Relaxed crystal structures

Mo3Mn3B4 (Amm2), relaxed in r2SCAN:
{"group": "Amm2", "cell": {"a": 3.133, "b": 8.129, "c": 8.062}, "sites": [["Mo", "2a", 0, 0, 0], ["Mo", "4d", 0, 0.1765, 0.3273], ["Mn", "2a", 0, 0, 0.6483], ["Mn", "4e", 0.5, 0.2466, 0.5776], ["B", "2b", 0.5, 0, 0.2143], ["B", "2b", 0.5, 0, 0.4469], ["B", "4e", 0.5, 0.1102, 0.8176]]}

Mn2BeB2 (Cmmm), relaxed in r2SCAN:
{"group": "Cmmm", "cell": {"a": 2.867, "b": 10.106, "c": 2.882}, "sites": [["Mn", "4i", 0, 0.1324, 0], ["Be", "2c", 0.5, 0, 0.5], ["B", "4j", 0, 0.2986, 0.5]]}
